Relaxed structures from a DFT study of CrO2Cl2 adsorbed on α-cristobalite SiO2(101) with 4.9 single silanols per nm²

They can include metastable forms and reference structures, such as a clean host or a free molecule. Learned potentials proposed many of the starting structures, and made any amorphous part.

A slab (Cl2CrH16O66Si32), relaxed in r2SCAN+rVV10 with the first 40 atoms held:
117
Lattice="12.8567 0 0 -2.0524 12.6918 0 0 0 29" pbc="T T F"
H 7.08 2.814 5
H 3.353 5.987 5
H -0.375 9.16 5
H 8.755 12.333 5
H 1.73 0.184 5.474
H 10.859 3.357 5.474
H 7.132 6.53 5.474
H 3.405 9.703 5.474
O 5.86 1.102 6.332
O 2.133 4.275 6.332
O 11.262 7.448 6.332
O 7.535 10.621 6.332
Si 6.589 2.542 6.355
Si 2.862 5.715 6.355
Si -0.866 8.888 6.355
Si 8.264 12.061 6.355
Si 2.254 0.294 6.843
O 9.267 0.518 6.773
Si 11.383 3.467 6.843
O 5.539 3.691 6.773
Si 7.656 6.64 6.843
O 1.812 6.864 6.773
Si 3.929 9.813 6.843
O 10.941 10.037 6.773
O 0 2.816 6.898
O 9.129 5.989 6.898
O 5.402 9.162 6.898
O 1.675 12.335 6.898
Si 5.232 0.017 7.345
O 2.383 1.84 7.29
Si 1.505 3.19 7.345
O 11.512 5.013 7.29
Si 10.634 6.363 7.345
O 7.785 8.186 7.29
Si 6.907 9.536 7.345
O 4.058 11.358 7.29
O 7.806 2.577 7.414
O 4.078 5.75 7.414
O 0.351 8.923 7.414
O 9.48 12.096 7.414
Si 9.108 1.72 7.851
O 10.407 2.678 7.863
Si 5.378 4.891 7.852
O 6.679 5.848 7.863
Si 1.65 8.064 7.853
O 2.952 9.021 7.863
Si 10.781 11.238 7.852
O -0.775 12.195 7.863
O 5.244 0.658 8.823
O 1.524 3.841 8.819
O 10.648 7.009 8.822
O 6.899 10.176 8.827
O 5.196 4.3 9.345
O 8.94 1.141 9.351
O 1.456 7.488 9.351
O 10.594 10.669 9.353
O 0.037 2.2 10.226
O 9.147 5.392 10.245
Si 4.554 0.434 10.259
Si 0.834 3.613 10.253
Si 9.96 6.793 10.26
O 5.422 8.563 10.285
Si 6.225 9.969 10.277
O 1.709 11.713 10.251
O 3.544 1.655 10.574
O -0.178 4.828 10.575
O 8.965 8.02 10.584
O 5.237 11.203 10.611
Si 9.39 1.392 10.887
Si 5.651 4.54 10.882
Si 1.918 7.708 10.889
Si 11.053 10.899 10.89
O 10.853 0.783 11.196
O 9.512 2.967 11.218
O 7.118 3.934 11.169
O 5.766 6.113 11.211
O 3.381 7.092 11.153
O 2.033 9.278 11.245
O -0.339 10.287 11.167
O -1.681 12.47 11.244
O 5.704 0.463 11.395
Si 12.409 1.161 11.378
O 1.987 3.629 11.389
Si 8.665 4.331 11.379
O 11.115 6.798 11.395
Si 4.927 7.481 11.396
O 7.397 9.983 11.392
Si 1.213 10.659 11.387
Si 3.315 2.77 11.729
Si -0.415 5.936 11.735
Si 8.721 9.129 11.743
O 8.313 0.642 11.828
O 4.584 3.767 11.826
O 0.851 6.936 11.833
O 9.985 10.136 11.835
Si 4.995 12.329 11.755
O -0.172 1.853 12.83
O 8.918 4.986 12.85
O 5.139 8.088 12.884
O 1.458 11.326 12.853
H 0.747 1.817 13.136
O 2.958 2.039 13.142
O -0.77 5.194 13.142
H 9.836 4.972 13.155
H 6.049 8.156 13.2
O 8.392 8.399 13.161
H 2.356 11.251 13.204
O 4.648 11.664 13.195
H 3.389 1.199 13.335
H -0.367 4.335 13.309
H 8.773 7.53 13.32
H 5.339 11.152 13.629
O 7.37 11.312 14.119
Cl 9.894 1.535 14.682
Cl 10.27 11.759 14.794
Cr 8.234 12.199 15.075
O 7.843 11.89 16.547

A slab (Cl2CrH16O66Si32), relaxed in r2SCAN+rVV10 with the first 40 atoms held:
117
Lattice="12.8567 0 0 -2.0524 12.6918 0 0 0 29" pbc="T T F"
H 7.08 2.814 5
H 3.353 5.987 5
H -0.375 9.16 5
H 8.755 12.333 5
H 1.73 0.184 5.474
H 10.859 3.357 5.474
H 7.132 6.53 5.474
H 3.405 9.703 5.474
O 5.86 1.102 6.332
O 2.133 4.275 6.332
O 11.262 7.448 6.332
O 7.535 10.621 6.332
Si 6.589 2.542 6.355
Si 2.862 5.715 6.355
Si -0.866 8.888 6.355
Si 8.264 12.061 6.355
Si 2.254 0.294 6.843
O 9.267 0.518 6.773
Si 11.383 3.467 6.843
O 5.539 3.691 6.773
Si 7.656 6.64 6.843
O 1.812 6.864 6.773
Si 3.929 9.813 6.843
O 10.941 10.037 6.773
O 0 2.816 6.898
O 9.129 5.989 6.898
O 5.402 9.162 6.898
O 1.675 12.335 6.898
Si 5.232 0.017 7.345
O 2.383 1.84 7.29
Si 1.505 3.19 7.345
O 11.512 5.013 7.29
Si 10.634 6.363 7.345
O 7.785 8.186 7.29
Si 6.907 9.536 7.345
O 4.058 11.358 7.29
O 7.806 2.577 7.414
O 4.078 5.75 7.414
O 0.351 8.923 7.414
O 9.48 12.096 7.414
Si 10.776 11.239 7.845
Si 9.107 1.72 7.851
O 10.409 2.675 7.863
Si 5.378 4.892 7.855
O 6.68 5.847 7.863
Si 1.649 8.065 7.854
O 2.953 9.019 7.865
O -0.772 12.188 7.866
O 5.26 0.622 8.842
O 1.536 3.827 8.825
O 10.671 7.009 8.82
O 6.926 10.169 8.828
O 10.534 10.67 9.335
O 8.921 1.154 9.351
O 5.191 4.324 9.356
O 1.443 7.504 9.357
O 0.152 2.098 10.229
O 9.228 5.303 10.193
O 5.479 8.496 10.243
Si 4.634 0.376 10.307
Si 0.891 3.541 10.271
Si 9.999 6.726 10.251
Si 6.268 9.913 10.276
O 1.785 11.655 10.306
O 3.617 1.585 10.641
O -0.161 4.717 10.621
O 8.959 7.908 10.598
O 5.259 11.12 10.632
Si 9.422 1.358 10.878
Si 5.676 4.524 10.891
Si 1.92 7.67 10.896
Si 11.049 10.823 10.856
O -0.338 10.176 10.998
O 10.897 0.741 11.089
O 7.155 3.92 11.116
O 3.4 7.068 11.099
O 9.541 2.92 11.274
O 5.783 6.088 11.283
O 2.015 9.222 11.343
O -1.67 12.37 11.307
O 5.795 0.385 11.43
Si 12.443 1.085 11.369
O 2.057 3.582 11.389
Si 8.701 4.293 11.354
O 11.157 6.734 11.381
Si 4.937 7.46 11.373
O 7.438 9.908 11.393
Si 1.175 10.602 11.368
Si -0.39 5.858 11.749
Si 8.746 9.03 11.747
O 8.386 0.58 11.835
Si 3.375 2.723 11.77
O 4.641 3.727 11.843
O 0.885 6.849 11.833
O 10.027 10.016 11.815
Si 5.088 12.244 11.795
O -0.213 1.8 12.82
O 8.921 5.022 12.799
O 5.088 8.155 12.838
O 1.291 11.345 12.814
H 0.657 1.686 13.227
O 3.025 2.031 13.199
H 9.819 4.967 13.155
O -0.752 5.157 13.174
H 5.981 8.21 13.2
O 8.443 8.31 13.174
H -0.391 4.277 13.335
H 8.691 7.381 13.256
H 4.65 10.665 13.309
O 4.997 11.561 13.257
H 3.428 1.179 13.395
H 0.9 10.901 13.573
Cl 8.95 11.763 14.396
Cl -1.184 9.574 14.655
O -1.024 12.564 14.667
Cr 10.866 11.457 15.194
O 10.79 11.546 16.743

A slab (Cl2CrH16O66Si32), relaxed in r2SCAN+rVV10 with the first 40 atoms held:
117
Lattice="12.8567 0 0 -2.0524 12.6918 0 0 0 29" pbc="T T F"
H 7.08 2.814 5
H 3.353 5.987 5
H -0.375 9.16 5
H 8.755 12.333 5
H 1.73 0.184 5.474
H 10.859 3.357 5.474
H 7.132 6.53 5.474
H 3.405 9.703 5.474
O 5.86 1.102 6.332
O 2.133 4.275 6.332
O 11.262 7.448 6.332
O 7.535 10.621 6.332
Si 6.589 2.542 6.355
Si 2.862 5.715 6.355
Si -0.866 8.888 6.355
Si 8.264 12.061 6.355
Si 2.254 0.294 6.843
O 9.267 0.518 6.773
Si 11.383 3.467 6.843
O 5.539 3.691 6.773
Si 7.656 6.64 6.843
O 1.812 6.864 6.773
Si 3.929 9.813 6.843
O 10.941 10.037 6.773
O 0 2.816 6.898
O 9.129 5.989 6.898
O 5.402 9.162 6.898
O 1.675 12.335 6.898
Si 5.232 0.017 7.345
O 2.383 1.84 7.29
Si 1.505 3.19 7.345
O 11.512 5.013 7.29
Si 10.634 6.363 7.345
O 7.785 8.186 7.29
Si 6.907 9.536 7.345
O 4.058 11.358 7.29
O 7.806 2.577 7.414
O 4.078 5.75 7.414
O 0.351 8.923 7.414
O 9.48 12.096 7.414
Si 9.107 1.72 7.85
O 10.407 2.677 7.863
Si 5.378 4.891 7.852
O 6.679 5.848 7.863
Si 1.65 8.064 7.854
O 2.952 9.02 7.864
Si 10.78 11.238 7.854
O -0.775 12.194 7.863
O 5.247 0.657 8.824
O 1.526 3.839 8.82
O 10.651 7.008 8.822
O 6.897 10.175 8.828
O 5.194 4.299 9.344
O 8.935 1.145 9.35
O 1.457 7.488 9.352
O 10.593 10.674 9.357
O 0.044 2.19 10.222
O 9.154 5.381 10.238
O 1.718 11.701 10.246
Si 4.558 0.425 10.259
Si 0.838 3.603 10.253
Si 9.964 6.784 10.259
O 5.427 8.553 10.282
Si 6.228 9.96 10.278
O 3.544 1.641 10.577
O -0.178 4.816 10.575
O 8.964 8.007 10.585
O 5.237 11.19 10.62
Si 9.391 1.39 10.884
Si 5.649 4.533 10.882
Si 1.916 7.702 10.892
Si 11.052 10.896 10.897
O 10.853 0.779 11.187
O 9.511 2.961 11.23
O 7.119 3.929 11.163
O 5.764 6.104 11.218
O 3.382 7.088 11.154
O -0.338 10.285 11.163
O 2.031 9.271 11.255
O -1.683 12.466 11.257
O 5.709 0.455 11.395
Si 12.408 1.157 11.379
O 1.991 3.62 11.388
Si 8.664 4.327 11.375
O 11.117 6.787 11.394
Si 4.928 7.475 11.396
O 7.402 9.973 11.39
Si 1.214 10.655 11.386
Si 3.317 2.757 11.732
Si -0.414 5.924 11.736
Si 8.724 9.116 11.745
O 8.32 0.632 11.828
O 4.587 3.754 11.825
O 0.851 6.924 11.833
O 9.988 10.12 11.837
Si 4.999 12.322 11.758
O -0.186 1.871 12.823
O 8.913 4.995 12.843
O 1.46 11.332 12.848
O 5.144 8.085 12.883
O 2.964 2.024 13.145
O -0.766 5.176 13.141
H 0.72 1.802 13.159
H 9.83 4.976 13.152
H 6.056 8.152 13.193
O 8.395 8.377 13.159
H 2.355 11.25 13.204
O 4.66 11.668 13.205
H 3.367 1.166 13.315
H -0.393 4.297 13.281
H 8.749 7.49 13.289
H 5.354 11.163 13.64
O 7.42 11.246 14.126
O 9.822 12.067 14.21
Cl 9.811 1.483 14.714
Cr 8.422 12.188 14.871
Cl 8.556 11.602 16.889

A slab (Cl2CrH16O66Si32), relaxed in r2SCAN+rVV10 with the first 40 atoms held:
117
Lattice="12.8567 0 0 -2.0524 12.6918 0 0 0 29" pbc="T T F"
H 7.08 2.814 5
H 3.353 5.987 5
H -0.375 9.16 5
H 8.755 12.333 5
H 1.73 0.184 5.474
H 10.859 3.357 5.474
H 7.132 6.53 5.474
H 3.405 9.703 5.474
O 5.86 1.102 6.332
O 2.133 4.275 6.332
O 11.262 7.448 6.332
O 7.535 10.621 6.332
Si 6.589 2.542 6.355
Si 2.862 5.715 6.355
Si -0.866 8.888 6.355
Si 8.264 12.061 6.355
Si 2.254 0.294 6.843
O 9.267 0.518 6.773
Si 11.383 3.467 6.843
O 5.539 3.691 6.773
Si 7.656 6.64 6.843
O 1.812 6.864 6.773
Si 3.929 9.813 6.843
O 10.941 10.037 6.773
O 0 2.816 6.898
O 9.129 5.989 6.898
O 5.402 9.162 6.898
O 1.675 12.335 6.898
Si 5.232 0.017 7.345
O 2.383 1.84 7.29
Si 1.505 3.19 7.345
O 11.512 5.013 7.29
Si 10.634 6.363 7.345
O 7.785 8.186 7.29
Si 6.907 9.536 7.345
O 4.058 11.358 7.29
O 7.806 2.577 7.414
O 4.078 5.75 7.414
O 0.351 8.923 7.414
O 9.48 12.096 7.414
Si 9.106 1.719 7.851
O 10.407 2.675 7.864
Si 5.378 4.891 7.853
O 6.679 5.848 7.863
Si 1.65 8.065 7.853
O 2.953 9.02 7.864
Si 10.781 11.239 7.851
O -0.775 12.195 7.863
O 5.253 0.663 8.822
O 1.523 3.834 8.823
O 10.641 7.005 8.826
O 6.913 10.177 8.826
O 8.924 1.132 9.345
O 5.192 4.307 9.348
O 1.455 7.49 9.35
O 10.599 10.663 9.349
O 0.05 2.193 10.245
O 1.747 11.699 10.242
Si 4.577 0.427 10.262
Si 0.845 3.604 10.264
O 9.174 5.37 10.262
Si 9.971 6.779 10.273
O 5.46 8.533 10.268
Si 6.245 9.949 10.273
O 3.557 1.636 10.589
O -0.164 4.82 10.592
O 8.966 7.998 10.613
O 5.237 11.165 10.613
Si 9.395 1.365 10.877
Si 5.661 4.525 10.884
Si 1.934 7.704 10.883
Si 11.079 10.888 10.88
O 7.13 3.913 11.144
O 3.4 7.082 11.123
O -0.31 10.277 11.14
O 10.861 0.75 11.15
O 9.518 2.935 11.222
O 5.781 6.094 11.239
O 2.062 9.271 11.249
O -1.663 12.457 11.24
O 5.735 0.458 11.392
Si 12.409 1.137 11.377
O 2.004 3.619 11.393
Si 8.675 4.302 11.384
O 11.137 6.799 11.396
Si 4.944 7.466 11.382
O 7.414 9.982 11.393
Si 1.238 10.651 11.378
Si 3.328 2.755 11.741
Si -0.397 5.938 11.745
Si 8.742 9.132 11.748
O 8.335 0.598 11.83
O 4.6 3.749 11.83
O 0.875 6.932 11.835
O 10.023 10.114 11.829
Si 5.008 12.297 11.753
O -0.217 1.801 12.848
O 1.469 11.326 12.843
O 8.903 4.938 12.862
O 5.141 8.108 12.862
H 0.69 1.762 13.182
O 2.973 2.031 13.156
H 9.812 4.919 13.191
O -0.75 5.217 13.162
H 6.035 8.083 13.227
O 8.386 8.461 13.189
H 2.371 11.273 13.189
O 4.65 11.617 13.186
H 3.389 1.184 13.345
H -0.325 4.376 13.36
H 8.931 7.739 13.514
H 5.168 10.866 13.495
Cl 8.316 11.944 14.154
Cl 6.199 9.607 15.634
Cr 8.029 10.668 15.802
O 9.212 9.666 15.922
O 7.974 11.531 17.093
